Relaxed structures from a DFT study of Co substituting for Al at the (112)[1-10] symmetric tilt grain boundary in θ-CuAl2

They can include metastable forms and reference structures, such as a clean host or a free molecule. Learned potentials proposed many of the starting structures, and made any amorphous part.

A periodic cell (91 Al, 1 Co and 46 Cu atoms, net moment 0.8 μB), relaxed in r2SCAN with the first 26 atoms held:
138
Lattice="8.4873 4.8752 0 0 9.7504 0 0 0 24.1337" pbc="T T T"
Cu 2.206 10.492 0.028
Al 5.259 6.214 0.235
Cu 5.397 8.657 0.212
Al 5.373 11.349 0.301
Al 1.018 3.475 0.866
Al 1.043 8.431 1.056
Cu 7.33 7.245 1.544
Cu 3.241 7.186 1.645
Cu 7.439 12.091 1.563
Cu 3.236 2.311 1.651
Al 3.938 4.649 1.85
Al 6.684 4.675 1.794
Al 3.839 9.618 1.832
Al 6.823 9.653 1.849
Cu 1.075 7.252 22.241
Cu 5.279 7.357 22.188
Al 4.603 9.841 22.171
Cu 5.276 12.266 22.185
Cu 1.073 2.346 22.286
Al 7.438 8.477 22.813
Al 7.352 13.242 23.09
Al 3.236 3.047 23.456
Al 3.141 7.976 23.458
Al 8.261 5.855 23.911
Al 8.46 10.733 23.936
Cu 2.489 5.522 24.067
Al 1.076 1.111 2.409
Al 1.118 5.886 2.402
Al 5.321 7.287 3.101
Al 5.341 12.125 3.081
Al 2.412 3.536 3.833
Cu 3.223 6.001 3.815
Cu 7.445 6.03 3.756
Al 2.426 8.403 3.817
Al 8.238 8.421 3.805
Cu 3.212 10.896 3.829
Cu 7.473 10.923 3.816
Al 8.239 13.321 3.787
Al 5.347 4.729 4.482
Al 5.341 9.61 4.475
Al 1.089 1.216 5.225
Al 1.104 6.088 5.234
Al 3.956 2.379 5.912
Cu 3.228 4.816 5.91
Cu 7.467 4.834 5.877
Al 3.986 7.252 5.881
Al 6.724 7.265 5.902
Cu 3.208 9.688 5.882
Cu 7.457 9.713 5.895
Al 6.679 12.149 5.905
Al 1.124 3.56 6.541
Al 1.096 8.437 6.546
Al 5.354 4.949 7.324
Al 5.325 9.763 7.298
Al 8.372 6.116 7.949
Cu 3.216 8.444 7.946
Cu 3.247 3.652 8.011
Al 2.45 6.072 7.999
Cu 7.536 8.494 7.958
Al 8.281 11.01 7.97
Cu 7.468 13.384 7.982
Al 2.606 10.907 8.093
Al 5.369 7.331 8.679
Al 5.311 12.092 8.692
Al 1.166 8.725 9.338
Al 1.122 3.777 9.35
Co 4.348 9.859 9.653
Al 6.751 5.009 9.853
Al 6.759 9.841 9.852
Cu 3.198 2.455 10.143
Cu 3.241 7.297 10.083
Al 3.872 4.843 10.163
Cu 7.468 7.379 10.209
Cu 7.423 12.271 10.238
Al 1.121 6.223 10.87
Al 1.174 1.395 11.022
Al 5.348 6.699 11.387
Al 5.126 11.373 11.405
Al 0.193 8.81 11.837
Al 3.45 8.955 11.827
Al 0.1 3.929 11.864
Cu 6.185 4.074 11.996
Cu 6.12 9.082 12.061
Al 3.144 3.268 12.393
Cu 3.128 6.441 12.446
Al 7.43 11.213 12.837
Al 7.462 6.235 13.038
Cu 1.071 2.572 13.644
Cu 1.064 7.409 13.618
Cu 5.257 7.467 13.702
Cu 5.243 12.329 13.708
Al 4.657 5.052 13.829
Al 1.829 9.938 13.769
Al 1.719 5.036 13.859
Al 4.564 9.982 13.948
Al 7.369 8.763 14.448
Al 7.388 13.554 14.432
Al 3.152 7.366 15.065
Al 3.15 2.527 15.162
Al 0.263 1.331 15.79
Cu 1.015 3.753 15.84
Al 0.244 6.222 15.827
Cu 1.042 8.621 15.774
Cu 5.267 3.78 15.872
Al 6.064 6.238 15.866
Cu 5.264 8.63 15.879
Al 6.068 11.127 15.894
Al 3.145 5.07 16.518
Al 3.142 9.903 16.502
Al 7.384 8.553 17.275
Al 7.398 13.43 17.255
Al 1.786 2.491 17.916
Cu 1.02 4.935 17.923
Al 1.78 7.369 17.905
Cu 1.022 9.803 17.884
Cu 5.268 4.955 17.96
Al 4.495 7.388 17.952
Cu 5.26 9.837 17.963
Al 4.497 12.276 17.954
Al 7.393 6.205 18.573
Al 7.389 11.081 18.585
Al 3.134 9.729 19.345
Al 3.143 4.863 19.358
Cu 1.015 1.24 19.997
Al 0.21 3.622 19.98
Al 6.044 3.688 20.044
Cu 1.009 6.125 20.006
Cu 5.268 6.157 20.046
Al 0.224 8.51 19.98
Al 6.032 8.573 20.06
Cu 5.26 11.018 20.063
Al 3.129 2.509 20.684
Al 3.136 7.396 20.682
Al 7.393 5.944 21.365
Al 7.398 10.928 21.394
Al 1.731 4.752 21.905
Al 1.759 9.66 21.915
Al 4.55 4.929 22.074

A periodic cell (92 Al and 46 Cu atoms), relaxed in r2SCAN with the first 26 atoms held:
138
Lattice="8.4873 4.8752 0 0 9.7504 0 0 0 24.1337" pbc="T T T"
Cu 2.206 10.492 0.028
Al 5.259 6.214 0.235
Cu 5.397 8.657 0.212
Al 5.373 11.349 0.301
Al 1.018 3.475 0.866
Al 1.043 8.431 1.056
Cu 7.33 7.245 1.544
Cu 3.241 7.186 1.645
Cu 7.439 12.091 1.563
Cu 3.236 2.311 1.651
Al 3.938 4.649 1.85
Al 6.684 4.675 1.794
Al 3.839 9.618 1.832
Al 6.823 9.653 1.849
Cu 1.075 7.252 22.241
Cu 5.279 7.357 22.188
Al 4.603 9.841 22.171
Cu 5.276 12.266 22.185
Cu 1.073 2.346 22.286
Al 7.438 8.477 22.813
Al 7.352 13.242 23.09
Al 3.236 3.047 23.456
Al 3.141 7.976 23.458
Al 8.261 5.855 23.911
Al 8.46 10.733 23.936
Cu 2.489 5.522 24.067
Al 1.086 1.109 2.408
Al 1.129 5.882 2.395
Al 5.322 7.294 3.088
Al 5.345 12.127 3.076
Cu 7.451 6.04 3.742
Al 2.422 3.535 3.828
Cu 3.23 6.004 3.817
Al 2.439 8.406 3.828
Al 8.251 8.427 3.785
Cu 3.221 10.895 3.835
Cu 7.489 10.928 3.798
Al 8.254 13.327 3.769
Al 5.35 4.732 4.461
Al 5.35 9.612 4.467
Al 1.094 1.226 5.219
Al 1.114 6.096 5.224
Cu 7.473 4.844 5.845
Al 3.996 2.379 5.903
Cu 3.227 4.81 5.91
Al 3.994 7.251 5.9
Al 6.711 7.279 5.863
Cu 3.228 9.694 5.904
Cu 7.47 9.716 5.867
Al 6.703 12.162 5.868
Al 1.101 3.567 6.532
Al 1.102 8.441 6.521
Al 5.356 4.908 7.289
Al 5.351 9.783 7.306
Al 8.269 6.131 7.93
Cu 7.482 8.516 7.948
Al 8.282 11.019 7.924
Cu 7.48 13.397 7.945
Cu 3.227 3.621 8.003
Al 2.456 6.071 7.997
Cu 3.226 8.483 7.985
Al 2.448 10.954 7.986
Al 5.355 7.239 8.618
Al 5.358 12.129 8.624
Al 1.09 3.706 9.333
Al 1.101 8.696 9.307
Al 6.761 9.884 9.842
Al 6.726 4.974 9.852
Al 3.95 9.706 10.008
Cu 3.213 2.365 10.119
Al 3.883 4.794 10.1
Cu 3.209 7.277 10.122
Cu 7.412 7.377 10.175
Cu 7.415 12.286 10.22
Al 1.05 6.154 10.748
Al 1.137 1.395 11.026
Al 5.345 6.656 11.394
Al 5.251 11.588 11.394
Al 0.234 8.781 11.84
Al 0.025 3.902 11.867
Cu 5.993 9.117 11.999
Cu 6.288 4.14 12.098
Cu 3.09 5.975 12.275
Al 3.232 8.419 12.305
Al 3.115 3.285 12.368
Al 7.471 11.161 12.93
Al 7.446 6.206 13.115
Cu 1.048 2.545 13.63
Cu 1.158 7.391 13.611
Cu 5.25 7.451 13.713
Cu 5.251 12.327 13.72
Al 1.659 4.984 13.909
Al 4.645 5.02 13.9
Al 1.805 9.962 13.86
Al 4.548 9.988 13.92
Al 7.357 8.754 14.461
Al 7.401 13.525 14.474
Al 3.142 2.511 15.145
Al 3.168 7.342 15.157
Al 0.234 1.306 15.834
Cu 1.036 8.594 15.808
Cu 0.998 3.706 15.862
Cu 5.267 3.741 15.903
Al 0.239 6.207 15.851
Al 6.047 6.229 15.896
Cu 5.258 8.633 15.886
Al 6.065 11.101 15.895
Al 3.137 5.023 16.532
Al 3.138 9.902 16.528
Al 7.373 8.537 17.291
Al 7.393 13.408 17.287
Al 1.786 2.47 17.936
Cu 1.018 4.915 17.933
Al 1.778 7.352 17.929
Cu 1.015 9.788 17.911
Cu 5.258 4.941 17.973
Al 4.49 7.384 17.967
Cu 5.26 9.826 17.978
Al 4.488 12.256 17.97
Al 7.386 6.192 18.589
Al 7.388 11.065 18.597
Al 3.138 4.852 19.371
Al 3.131 9.73 19.356
Cu 1.007 1.234 20.012
Al 0.205 3.613 19.992
Cu 1.007 6.114 20.014
Al 0.22 8.499 19.996
Al 6.041 3.682 20.054
Cu 5.262 6.151 20.053
Al 6.031 8.567 20.066
Cu 5.261 11.013 20.071
Al 3.128 2.502 20.69
Al 3.132 7.392 20.684
Al 7.386 5.94 21.377
Al 7.397 10.927 21.401
Al 1.727 4.747 21.91
Al 1.757 9.656 21.922
Al 4.545 4.927 22.078

A periodic cell (91 Al, 1 Co and 46 Cu atoms), relaxed in r2SCAN with the first 26 atoms held:
138
Lattice="8.4873 4.8752 0 0 9.7504 0 0 0 24.1337" pbc="T T T"
Cu 2.206 10.492 0.028
Al 5.259 6.214 0.235
Cu 5.397 8.657 0.212
Al 5.373 11.349 0.301
Al 1.018 3.475 0.866
Al 1.043 8.431 1.056
Cu 7.33 7.245 1.544
Cu 3.241 7.186 1.645
Cu 7.439 12.091 1.563
Cu 3.236 2.311 1.651
Al 3.938 4.649 1.85
Al 6.684 4.675 1.794
Al 3.839 9.618 1.832
Al 6.823 9.653 1.849
Cu 1.075 7.252 22.241
Cu 5.279 7.357 22.188
Al 4.603 9.841 22.171
Cu 5.276 12.266 22.185
Cu 1.073 2.346 22.286
Al 7.438 8.477 22.813
Al 7.352 13.242 23.09
Al 3.236 3.047 23.456
Al 3.141 7.976 23.458
Al 8.261 5.855 23.911
Al 8.46 10.733 23.936
Cu 2.489 5.522 24.067
Al 1.079 1.113 2.412
Al 1.123 5.892 2.401
Al 5.323 7.307 3.091
Al 5.343 12.14 3.077
Cu 7.445 6.05 3.749
Al 2.417 3.551 3.819
Cu 3.228 6.025 3.807
Al 2.434 8.421 3.827
Al 8.239 8.439 3.797
Cu 3.217 10.911 3.827
Cu 7.479 10.942 3.804
Al 8.245 13.341 3.782
Al 5.351 4.75 4.471
Al 5.345 9.629 4.479
Al 1.085 1.247 5.223
Al 1.1 6.122 5.23
Al 4.001 2.409 5.889
Cu 3.228 4.841 5.887
Cu 7.467 4.869 5.868
Al 3.985 7.276 5.907
Al 6.704 7.308 5.889
Cu 3.213 9.717 5.89
Cu 7.459 9.733 5.885
Al 6.719 12.174 5.897
Al 1.08 3.606 6.484
Al 1.09 8.462 6.538
Al 5.358 4.98 7.319
Al 5.332 9.827 7.313
Al 2.398 6.12 7.941
Al 8.236 6.168 7.937
Al 2.43 10.998 7.928
Cu 3.258 3.667 7.982
Cu 3.22 8.52 7.982
Cu 7.407 8.574 8.033
Al 8.159 10.992 8.034
Cu 7.466 13.417 7.975
Al 5.345 12.182 8.633
Al 5.376 7.319 8.717
Al 1.065 3.54 9.154
Al 1.091 8.576 9.336
Al 6.949 4.935 9.969
Cu 3.203 2.365 10.139
Cu 3.249 7.268 10.129
Al 3.613 9.743 10.065
Al 3.308 4.789 10.195
Cu 7.43 7.321 10.326
Cu 7.427 12.221 10.253
Al 7.465 9.713 10.478
Al 1.087 6.263 11.037
Al 1.123 1.415 11.168
Co 1.288 3.865 11.397
Al 5.243 6.304 11.398
Al 5.312 11.356 11.355
Cu 5.42 8.784 11.489
Al 0.211 8.767 11.926
Cu 6.245 3.957 12.087
Al 3.088 8.289 12.352
Al 3.226 3.151 12.514
Cu 3.028 5.846 12.483
Al 7.4 6.15 13.045
Al 7.363 11.073 13.144
Cu 1.013 2.418 13.614
Al 1.165 4.842 13.611
Cu 1.112 7.338 13.664
Cu 5.258 7.383 13.655
Al 4.638 9.845 13.809
Cu 5.228 12.212 13.759
Al 4.731 4.94 13.926
Al 1.851 9.906 13.938
Al 7.339 8.595 14.437
Al 7.378 13.52 14.511
Al 3.166 7.243 15.147
Al 3.133 2.418 15.216
Al 0.229 1.263 15.826
Cu 1.024 3.673 15.816
Al 0.273 6.132 15.85
Cu 1.029 8.533 15.839
Cu 5.267 3.668 15.937
Al 6.045 6.161 15.915
Cu 5.255 8.548 15.866
Al 6.068 11.02 15.899
Al 3.142 4.952 16.54
Al 3.152 9.805 16.536
Al 7.386 8.499 17.263
Al 7.391 13.364 17.314
Al 1.771 2.43 17.916
Cu 1.023 4.864 17.931
Al 1.784 7.307 17.934
Cu 1.014 9.749 17.921
Cu 5.263 4.896 17.996
Al 4.496 7.331 17.966
Cu 5.26 9.769 17.973
Al 4.491 12.204 17.984
Al 7.387 6.159 18.59
Al 7.389 11.011 18.597
Al 3.142 4.833 19.372
Al 3.136 9.705 19.355
Cu 1.01 1.213 20.012
Al 0.205 3.59 19.989
Cu 1.009 6.087 20.011
Al 0.228 8.473 20.003
Al 6.047 3.657 20.061
Cu 5.267 6.129 20.065
Al 6.032 8.541 20.062
Cu 5.267 10.986 20.071
Al 3.131 2.478 20.689
Al 3.134 7.367 20.688
Al 7.389 5.944 21.378
Al 7.399 10.928 21.4
Al 1.727 4.741 21.911
Al 1.751 9.653 21.928
Al 4.554 4.923 22.088

A slab (91 Al, 1 Co and 46 Cu atoms, net moment 0.9 μB), relaxed in r2SCAN with the first 26 atoms held:
138
Lattice="8.4873 4.8752 0 0 9.7504 0 0 0 36.73" pbc="T T F"
Al 4.653 9.861 16.33
Cu 5.326 12.283 16.344
Cu 1.134 2.365 16.442
Cu 1.128 7.278 16.404
Cu 5.34 7.372 16.353
Al 7.498 8.501 16.944
Al 7.402 13.268 17.236
Al 3.289 3.054 17.622
Al 3.202 7.982 17.62
Al 0.022 5.878 18.091
Al 8.321 5.877 18.073
Cu 2.542 5.522 18.235
Cu 2.274 10.495 18.33
Al 5.314 6.227 18.544
Cu 5.461 8.673 18.502
Al 5.428 11.358 18.605
Al 1.071 3.484 19.176
Al 1.094 8.432 19.334
Cu 7.394 7.242 19.864
Cu 7.496 12.094 19.878
Cu 3.29 2.313 19.969
Cu 3.291 7.186 19.957
Al 6.75 4.679 20.083
Al 3.899 9.619 20.14
Al 6.899 9.654 20.135
Al 3.986 4.658 20.159
Al 3.296 8.327 6.646
Al 3.149 3.533 7.042
Cu 3.18 6.029 7.222
Al 0.985 5.026 7.514
Al 7.596 6.164 7.599
Al 5.273 4.941 7.701
Al 5.085 9.896 7.725
Cu 5.306 7.379 7.836
Cu 1.2 7.472 7.809
Cu 1.121 2.563 7.938
Cu 5.231 12.287 7.928
Al 1.879 10.007 8.014
Co 7.371 10.997 8.044
Al 7.482 13.357 8.544
Al 7.409 8.663 8.589
Al 3.212 7.386 9.392
Al 3.198 2.413 9.498
Cu 1.097 3.774 10.028
Cu 5.3 3.797 10.033
Al 0.336 6.234 9.993
Cu 1.076 8.641 10.009
Cu 5.316 8.608 10.031
Al 0.322 1.355 10.088
Al 6.077 6.216 10.056
Al 6.061 11.109 10.069
Al 3.186 5.038 10.692
Al 3.208 9.841 10.712
Al 7.437 8.562 11.442
Al 7.438 13.459 11.432
Al 1.854 2.515 12.121
Cu 1.057 4.954 12.097
Cu 5.312 4.956 12.143
Al 1.822 7.387 12.084
Al 4.527 7.394 12.114
Cu 1.07 9.82 12.117
Cu 5.325 9.829 12.137
Al 4.57 12.278 12.124
Al 7.434 11.102 12.745
Al 7.439 6.22 12.758
Al 3.184 4.886 13.526
Al 3.196 9.733 13.52
Al 0.257 3.644 14.149
Cu 1.067 1.268 14.19
Al 6.1 3.701 14.212
Cu 1.054 6.145 14.177
Cu 5.317 6.169 14.217
Al 0.27 8.527 14.165
Al 6.085 8.583 14.221
Cu 5.315 11.031 14.23
Al 3.188 2.524 14.854
Al 3.189 7.404 14.861
Al 7.44 5.952 15.543
Al 7.449 10.949 15.556
Al 1.78 4.774 16.071
Al 1.815 9.68 16.088
Al 4.6 4.946 16.246
Al 1.143 1.103 20.708
Al 1.184 5.897 20.693
Al 5.376 7.288 21.395
Al 5.402 12.125 21.387
Cu 7.508 6.038 22.043
Al 2.463 3.541 22.134
Cu 3.274 6.016 22.136
Al 2.486 8.416 22.135
Al 8.3 8.424 22.089
Cu 7.55 10.93 22.092
Al 8.31 13.327 22.07
Cu 3.27 10.902 22.158
Al 5.394 4.734 22.739
Al 5.397 9.606 22.739
Al 1.134 1.23 23.542
Al 1.152 6.109 23.551
Cu 7.522 4.835 24.134
Cu 3.242 4.811 24.215
Al 3.999 7.267 24.25
Al 6.739 7.263 24.151
Cu 3.243 9.69 24.221
Cu 7.525 9.706 24.151
Al 6.741 12.141 24.151
Al 4.001 2.394 24.255
Al 1.143 3.57 24.907
Al 1.145 8.45 24.907
Al 5.358 4.92 25.486
Al 5.358 9.794 25.487
Al 8.346 6.105 26.237
Cu 7.5 8.461 26.221
Al 8.344 10.981 26.243
Cu 7.502 13.341 26.212
Al 2.526 6.095 26.349
Cu 3.227 3.638 26.358
Cu 3.232 8.514 26.36
Al 2.529 10.969 26.355
Al 5.307 7.293 26.99
Al 5.307 12.174 26.99
Al 1.04 3.643 27.782
Al 6.474 5.003 27.848
Al 1.039 8.52 27.777
Al 6.465 9.88 27.85
Cu 7.355 7.356 28.542
Cu 7.355 12.23 28.538
Cu 3.258 2.389 28.595
Al 3.435 4.829 28.606
Cu 3.257 7.265 28.591
Al 3.43 9.703 28.617
Al 1.006 1.219 28.954
Al 1.006 6.095 28.951
Cu 5.363 3.728 29.61
Cu 5.361 8.603 29.614
Al 5.338 6.232 29.931
Al 5.336 11.108 29.939
Al 7.638 4.59 30.189
Al 7.633 9.478 30.193

A slab (91 Al, 1 Co and 46 Cu atoms), relaxed in r2SCAN with the first 26 atoms held:
138
Lattice="8.4873 4.8752 0 0 9.7504 0 0 0 36.73" pbc="T T F"
Al 4.653 9.861 16.33
Cu 5.326 12.283 16.344
Cu 1.134 2.365 16.442
Cu 1.128 7.278 16.404
Cu 5.34 7.372 16.353
Al 7.498 8.501 16.944
Al 7.402 13.268 17.236
Al 3.289 3.054 17.622
Al 3.202 7.982 17.62
Al 0.022 5.878 18.091
Al 8.321 5.877 18.073
Cu 2.542 5.522 18.235
Cu 2.274 10.495 18.33
Al 5.314 6.227 18.544
Cu 5.461 8.673 18.502
Al 5.428 11.358 18.605
Al 1.071 3.484 19.176
Al 1.094 8.432 19.334
Cu 7.394 7.242 19.864
Cu 7.496 12.094 19.878
Cu 3.29 2.313 19.969
Cu 3.291 7.186 19.957
Al 6.75 4.679 20.083
Al 3.899 9.619 20.14
Al 6.899 9.654 20.135
Al 3.986 4.658 20.159
Al 3.205 8.313 6.544
Al 3.198 3.48 6.972
Cu 3.197 6.041 7.185
Al 7.555 6.23 7.539
Al 7.321 11.101 7.538
Al 1.125 4.961 7.657
Al 5.258 4.967 7.692
Cu 1.132 7.435 7.792
Cu 5.269 7.442 7.806
Cu 1.136 2.538 7.919
Cu 5.263 12.294 7.93
Al 1.748 9.945 7.954
Al 4.639 9.949 7.978
Al 7.389 8.646 8.605
Al 7.489 13.519 8.595
Al 3.202 7.397 9.35
Al 3.203 2.4 9.467
Cu 1.093 3.789 10.004
Cu 5.312 3.795 10.025
Al 0.333 6.221 10.02
Al 6.065 6.238 10.044
Cu 1.066 8.616 10.009
Cu 5.325 8.627 10.042
Al 0.314 1.348 10.062
Al 6.083 11.109 10.08
Al 3.2 5.057 10.678
Al 3.194 9.834 10.71
Al 7.439 8.58 11.437
Al 7.437 13.453 11.436
Al 1.837 2.514 12.095
Cu 1.075 4.947 12.1
Cu 5.316 4.963 12.13
Al 1.841 7.39 12.086
Al 4.543 7.405 12.114
Cu 1.064 9.822 12.105
Cu 5.32 9.842 12.147
Al 4.557 12.285 12.12
Al 7.439 6.228 12.747
Al 7.44 11.099 12.754
Al 3.196 4.882 13.523
Al 3.19 9.728 13.519
Al 0.259 3.646 14.149
Cu 1.067 1.269 14.181
Al 6.099 3.706 14.209
Cu 1.06 6.145 14.173
Cu 5.325 6.172 14.213
Al 0.272 8.526 14.163
Al 6.088 8.587 14.227
Cu 5.315 11.037 14.23
Al 3.188 2.526 14.852
Al 3.193 7.405 14.863
Al 7.443 5.95 15.542
Al 7.453 10.95 15.558
Al 1.78 4.775 16.07
Al 1.814 9.68 16.085
Al 4.599 4.947 16.241
Al 1.146 1.103 20.705
Al 1.181 5.89 20.698
Al 5.371 7.307 21.386
Al 5.405 12.126 21.381
Cu 7.499 6.06 22.023
Al 8.325 13.327 22.043
Al 2.465 3.542 22.141
Cu 3.27 6.015 22.129
Al 2.507 8.418 22.137
Al 8.295 8.435 22.118
Cu 3.283 10.9 22.149
Cu 7.551 10.917 22.112
Al 5.375 4.75 22.731
Al 5.419 9.618 22.799
Al 1.154 1.244 23.519
Al 1.154 6.08 23.557
Cu 7.523 4.857 24.058
Al 6.725 12.133 24.125
Al 4.009 2.395 24.237
Cu 3.229 4.815 24.224
Al 4.012 7.257 24.238
Al 6.739 7.276 24.182
Cu 3.305 9.706 24.226
Cu 7.533 9.701 24.221
Al 1.184 8.463 24.746
Al 1.139 3.553 24.91
Al 5.369 4.909 25.478
Al 5.43 9.782 25.652
Al 8.373 6.109 26.147
Cu 7.531 13.356 26.069
Cu 3.255 3.62 26.337
Cu 3.345 8.512 26.345
Cu 7.487 8.488 26.339
Al 8.196 10.97 26.341
Al 2.543 6.096 26.356
Al 2.571 10.929 26.354
Al 5.382 7.2 26.929
Al 5.406 12.226 26.875
Al 1.103 8.372 27.413
Al 1.123 3.599 27.758
Al 6.674 4.919 27.84
Co 1.116 6.048 28.317
Cu 3.272 2.36 28.512
Cu 7.427 7.221 28.5
Cu 7.43 12.313 28.536
Cu 3.331 7.257 28.639
Al 3.258 9.637 28.734
Al 0.941 1.037 28.829
Al 3.15 4.839 28.879
Al 7.61 9.759 28.867
Cu 5.446 8.59 29.162
Cu 5.271 3.717 29.445
Al 5.369 11.068 29.389
Al 5.385 6.202 29.761
Al 1.154 7.904 29.954
Al 7.466 4.534 30.365

A slab (92 Al and 46 Cu atoms), relaxed in r2SCAN with the first 26 atoms held:
138
Lattice="8.4873 4.8752 0 0 9.7504 0 0 0 36.73" pbc="T T F"
Al 4.653 9.861 16.33
Cu 5.326 12.283 16.344
Cu 1.134 2.365 16.442
Cu 1.128 7.278 16.404
Cu 5.34 7.372 16.353
Al 7.498 8.501 16.944
Al 7.402 13.268 17.236
Al 3.289 3.054 17.622
Al 3.202 7.982 17.62
Al 0.022 5.878 18.091
Al 8.321 5.877 18.073
Cu 2.542 5.522 18.235
Cu 2.274 10.495 18.33
Al 5.314 6.227 18.544
Cu 5.461 8.673 18.502
Al 5.428 11.358 18.605
Al 1.071 3.484 19.176
Al 1.094 8.432 19.334
Cu 7.394 7.242 19.864
Cu 7.496 12.094 19.878
Cu 3.29 2.313 19.969
Cu 3.291 7.186 19.957
Al 6.75 4.679 20.083
Al 3.899 9.619 20.14
Al 6.899 9.654 20.135
Al 3.986 4.658 20.159
Al 3.207 8.316 6.545
Al 3.2 3.482 6.977
Cu 3.199 6.044 7.182
Al 7.556 6.232 7.545
Al 7.324 11.104 7.537
Al 1.127 4.963 7.656
Al 5.26 4.969 7.691
Cu 1.134 7.437 7.791
Cu 5.27 7.444 7.806
Cu 1.138 2.54 7.919
Cu 5.265 12.296 7.929
Al 1.75 9.946 7.955
Al 4.642 9.952 7.976
Al 7.391 8.65 8.604
Al 7.492 13.52 8.595
Al 3.204 7.396 9.35
Al 3.206 2.401 9.47
Cu 1.095 3.79 10.002
Cu 5.314 3.796 10.024
Al 0.334 6.222 10.02
Al 6.065 6.239 10.045
Cu 1.068 8.616 10.009
Cu 5.325 8.628 10.04
Al 0.316 1.348 10.063
Al 6.085 11.11 10.08
Al 3.202 5.057 10.68
Al 3.195 9.834 10.71
Al 7.441 8.581 11.435
Al 7.439 13.452 11.436
Al 1.839 2.514 12.095
Cu 1.077 4.947 12.1
Cu 5.319 4.963 12.13
Al 1.842 7.39 12.087
Al 4.543 7.406 12.113
Cu 1.065 9.822 12.105
Cu 5.322 9.842 12.146
Al 4.559 12.285 12.119
Al 7.441 6.229 12.747
Al 7.441 11.098 12.754
Al 3.197 4.883 13.523
Al 3.191 9.728 13.519
Al 0.256 3.647 14.148
Cu 1.066 1.269 14.181
Al 6.098 3.705 14.209
Cu 1.061 6.145 14.174
Cu 5.325 6.173 14.212
Al 0.272 8.527 14.163
Al 6.087 8.588 14.226
Cu 5.315 11.037 14.231
Al 3.188 2.527 14.852
Al 3.194 7.406 14.862
Al 7.442 5.949 15.544
Al 7.453 10.948 15.558
Al 1.778 4.774 16.071
Al 1.818 9.681 16.083
Al 4.596 4.947 16.237
Al 1.14 1.103 20.707
Al 1.177 5.897 20.696
Al 5.373 7.302 21.39
Al 5.402 12.115 21.38
Cu 7.499 6.05 22.039
Al 2.461 3.535 22.13
Cu 3.272 6.016 22.126
Al 2.502 8.416 22.131
Al 8.292 8.428 22.114
Cu 3.268 10.894 22.145
Cu 7.542 10.916 22.119
Al 8.318 13.325 22.054
Al 5.386 4.733 22.727
Al 5.406 9.607 22.798
Al 1.147 1.23 23.532
Al 1.151 6.068 23.545
Cu 7.519 4.844 24.095
Al 6.709 12.126 24.147
Al 4.003 2.384 24.224
Cu 3.247 4.805 24.195
Al 4.043 7.259 24.232
Al 6.764 7.268 24.211
Cu 3.294 9.689 24.221
Cu 7.526 9.682 24.214
Al 1.172 8.442 24.766
Al 1.136 3.558 24.913
Al 5.359 4.909 25.498
Al 5.418 9.76 25.651
Cu 7.511 13.334 26.122
Al 8.359 6.092 26.205
Cu 3.242 3.613 26.308
Al 2.521 6.102 26.289
Al 2.587 10.927 26.33
Al 8.251 10.973 26.292
Cu 3.319 8.481 26.356
Cu 7.519 8.493 26.369
Al 5.413 12.159 26.934
Al 5.379 7.222 27.001
Al 1.076 8.558 27.447
Al 1.182 3.545 27.792
Al 6.589 4.904 27.862
Al 3.646 4.812 28.447
Cu 3.356 2.353 28.53
Cu 7.456 7.143 28.553
Al 3.421 9.66 28.624
Al 7.419 9.682 28.598
Cu 7.525 12.292 28.581
Cu 3.35 7.244 28.728
Al 1.196 6.082 28.774
Al 1.092 1.128 28.915
Cu 5.453 8.547 29.355
Cu 5.424 3.677 29.612
Al 5.435 11.067 29.583
Al 5.424 6.192 29.922
Al 1.415 8.422 30.095
Al 7.565 4.654 30.341
